Relaxed surfaces of HfMg3Ta6O20 (Cmmm)

Miller indices refer to the conventional cell with roughly a = 6.7 Å, b = 6.7 Å, c = 15.4 Å. A slab's termination, or an adsorbate's site, needn't be the most stable one. Unless it was free, the lattice is the bulk crystal's, which may come from another functional.

A (100) slab (3 Hf, 9 Mg, 60 O and 18 Ta atoms), relaxed in RPBE:
90
Lattice="6.785 0 0 0 15.5867 0 0 0 24.6692" pbc="T T F"
O 0 0 7.646
O 0 3.162 7.587
O 0 6.138 7.57
O 0 9.449 7.57
O 0 12.425 7.587
O 2.052 1.547 8.703
O 4.733 1.547 8.703
Ta 0 4.747 8.719
Mg 0 7.793 8.702
Ta 0 10.84 8.719
O 2.052 14.04 8.703
O 4.733 14.04 8.703
Ta 0 1.612 8.774
O 2.1 4.82 8.752
O 4.685 4.82 8.752
O 2.156 7.793 8.771
O 4.629 7.793 8.771
O 2.1 10.766 8.752
O 4.685 10.766 8.752
Ta 0 13.975 8.774
Mg 3.392 3.101 8.918
Mg 3.392 12.486 8.918
Hf 3.392 0 8.984
Ta 3.392 6.219 9.108
Ta 3.392 9.368 9.108
O 0 0 10.222
O 0 3.031 10.18
O 0 12.555 10.18
O 0 6.053 10.345
O 0 9.533 10.345
O 3.392 0 11.016
O 3.392 3.136 11.041
O 3.392 6.197 10.975
O 3.392 9.389 10.975
O 3.392 12.451 11.041
Hf 0 0 12.335
O 1.448 1.527 12.335
O 5.337 1.527 12.335
Ta 3.392 1.603 12.335
Mg 0 3.1 12.335
Ta 3.392 4.606 12.335
O 1.44 4.796 12.335
O 5.345 4.796 12.335
Ta 0 6.233 12.335
O 1.283 7.793 12.335
Mg 3.392 7.793 12.335
O 5.502 7.793 12.335
Ta 0 9.354 12.335
O 1.44 10.79 12.335
O 5.345 10.79 12.335
Ta 3.392 10.981 12.335
Mg 0 12.486 12.335
Ta 3.392 13.983 12.335
O 1.448 14.059 12.335
O 5.337 14.059 12.335
O 3.392 3.136 13.628
O 3.392 12.451 13.628
O 3.392 0 13.653
O 3.392 6.197 13.694
O 3.392 9.389 13.694
O 0 6.053 14.324
O 0 9.533 14.324
O 0 0 14.447
O 0 3.031 14.489
O 0 12.555 14.489
Ta 3.392 6.219 15.561
Ta 3.392 9.368 15.561
Hf 3.392 0 15.685
Mg 3.392 3.101 15.751
Mg 3.392 12.486 15.751
Ta 0 1.612 15.896
O 2.1 4.82 15.917
O 4.685 4.82 15.917
O 2.156 7.793 15.899
O 4.629 7.793 15.899
O 2.1 10.766 15.917
O 4.685 10.766 15.917
Ta 0 13.975 15.896
O 2.052 1.547 15.966
O 4.733 1.547 15.966
Ta 0 4.747 15.95
Mg 0 7.793 15.967
Ta 0 10.84 15.95
O 2.052 14.04 15.966
O 4.733 14.04 15.966
O 0 0 17.023
O 0 3.162 17.082
O 0 6.138 17.099
O 0 9.449 17.099
O 0 12.425 17.082

A (100) slab with H added as an adsorbate (1 H, 3 Hf, 9 Mg, 60 O and 18 Ta atoms, net moment 1 μB), relaxed in RPBE with the first 60 atoms held:
91
Lattice="6.785 0 0 0 15.5867 0 0 0 24.6692" pbc="T T F"
O 0 3.162 6.337
O 0 6.138 6.32
O 0 9.449 6.32
O 0 12.425 6.337
O 0 0 6.396
O 2.052 1.547 7.453
O 4.733 1.547 7.453
Ta 0 1.612 7.524
Ta 0 4.747 7.469
O 2.1 4.82 7.502
O 4.685 4.82 7.502
Mg 0 7.793 7.452
O 2.156 7.793 7.521
O 4.629 7.793 7.521
Ta 0 10.84 7.469
O 2.1 10.766 7.502
O 4.685 10.766 7.502
Ta 0 13.975 7.524
O 2.052 14.04 7.453
O 4.733 14.04 7.453
Hf 3.392 0 7.734
Mg 3.392 3.101 7.668
Mg 3.392 12.486 7.668
Ta 3.392 6.219 7.858
Ta 3.392 9.368 7.858
O 0 3.031 8.93
O 0 12.555 8.93
O 0 0 8.972
O 0 6.053 9.095
O 0 9.533 9.095
O 3.392 6.197 9.725
O 3.392 9.389 9.725
O 3.392 0 9.766
O 3.392 3.136 9.791
O 3.392 12.451 9.791
Hf 0 0 11.085
O 1.448 1.527 11.085
O 5.337 1.527 11.085
Ta 3.392 1.603 11.085
Mg 0 3.1 11.085
Ta 3.392 4.606 11.085
O 1.44 4.796 11.085
O 5.345 4.796 11.085
Ta 0 6.233 11.085
O 1.283 7.793 11.085
Mg 3.392 7.793 11.085
O 5.502 7.793 11.085
Ta 0 9.354 11.085
O 1.44 10.79 11.085
O 5.345 10.79 11.085
Ta 3.392 10.981 11.085
Mg 0 12.486 11.085
Ta 3.392 13.983 11.085
O 1.448 14.059 11.085
O 5.337 14.059 11.085
O 3.392 0 12.403
O 3.392 3.136 12.378
O 3.392 6.197 12.444
O 3.392 9.389 12.444
O 3.392 12.451 12.378
O 0.003 6.092 13.125
O 6.783 9.492 13.136
O 0.014 12.432 13.239
O 0.002 3.041 13.262
O 0.003 15.556 13.288
Ta 3.397 6.248 14.299
Ta 3.4 9.389 14.295
Hf 3.397 0.025 14.393
Mg 3.395 3.123 14.444
Mg 3.392 12.518 14.438
Ta 6.783 11.03 14.529
O 4.634 7.825 14.636
Mg 0.003 7.865 14.6
O 2.038 1.563 14.735
O 4.754 1.563 14.735
Ta 0.003 1.741 14.66
Ta 0.005 4.869 14.74
O 2.095 4.859 14.693
O 4.696 4.861 14.694
O 2.163 7.827 14.663
O 2.079 10.78 14.682
O 4.715 10.79 14.652
O 2.045 14.066 14.733
O 4.749 14.063 14.729
Ta 0.004 14.167 14.767
O 0.006 12.455 15.818
O 0.003 0.044 15.906
O 0.003 3.235 15.864
O 0.005 6.253 15.881
O 6.747 9.454 15.898
H 0.399 9.448 16.759

A (100) slab with H added as an adsorbate (1 H, 3 Hf, 9 Mg, 60 O and 18 Ta atoms, net moment 1 μB), relaxed in RPBE with the first 60 atoms held:
91
Lattice="6.785 0 0 0 15.5867 0 0 0 24.6692" pbc="T T F"
O 0 3.162 6.337
O 0 6.138 6.32
O 0 9.449 6.32
O 0 12.425 6.337
O 0 0 6.396
O 2.052 1.547 7.453
O 4.733 1.547 7.453
Ta 0 1.612 7.524
Ta 0 4.747 7.469
O 2.1 4.82 7.502
O 4.685 4.82 7.502
Mg 0 7.793 7.452
O 2.156 7.793 7.521
O 4.629 7.793 7.521
Ta 0 10.84 7.469
O 2.1 10.766 7.502
O 4.685 10.766 7.502
Ta 0 13.975 7.524
O 2.052 14.04 7.453
O 4.733 14.04 7.453
Hf 3.392 0 7.734
Mg 3.392 3.101 7.668
Mg 3.392 12.486 7.668
Ta 3.392 6.219 7.858
Ta 3.392 9.368 7.858
O 0 3.031 8.93
O 0 12.555 8.93
O 0 0 8.972
O 0 6.053 9.095
O 0 9.533 9.095
O 3.392 6.197 9.725
O 3.392 9.389 9.725
O 3.392 0 9.766
O 3.392 3.136 9.791
O 3.392 12.451 9.791
Hf 0 0 11.085
O 1.448 1.527 11.085
O 5.337 1.527 11.085
Ta 3.392 1.603 11.085
Mg 0 3.1 11.085
Ta 3.392 4.606 11.085
O 1.44 4.796 11.085
O 5.345 4.796 11.085
Ta 0 6.233 11.085
O 1.283 7.793 11.085
Mg 3.392 7.793 11.085
O 5.502 7.793 11.085
Ta 0 9.354 11.085
O 1.44 10.79 11.085
O 5.345 10.79 11.085
Ta 3.392 10.981 11.085
Mg 0 12.486 11.085
Ta 3.392 13.983 11.085
O 1.448 14.059 11.085
O 5.337 14.059 11.085
O 3.392 0 12.403
O 3.392 3.136 12.378
O 3.392 6.197 12.444
O 3.392 9.389 12.444
O 3.392 12.451 12.378
O 0.002 6.077 13.133
O 0.002 9.512 13.131
O 0.015 3.033 13.219
O 0.015 12.557 13.221
O 6.782 0.002 13.309
Ta 3.395 6.227 14.3
Ta 3.395 9.364 14.3
Hf 3.401 0.002 14.388
Mg 3.391 3.109 14.442
Mg 3.39 12.482 14.444
Ta 6.783 1.707 14.555
O 2.157 7.795 14.647
O 4.632 7.795 14.646
Ta 6.783 13.885 14.557
O 2.034 1.532 14.746
O 4.76 1.541 14.705
Ta 0.002 4.832 14.749
O 2.095 4.83 14.687
O 4.696 4.83 14.684
Mg 0.002 7.795 14.653
Ta 0.002 10.761 14.745
O 2.096 10.761 14.686
O 4.694 10.761 14.683
O 2.034 14.059 14.745
O 4.76 14.05 14.707
O 0.001 3.18 15.822
O 0.001 12.411 15.822
O 0.003 6.192 15.91
O 0.002 9.4 15.906
O 6.748 0.004 15.966
H 0.615 0.007 16.682
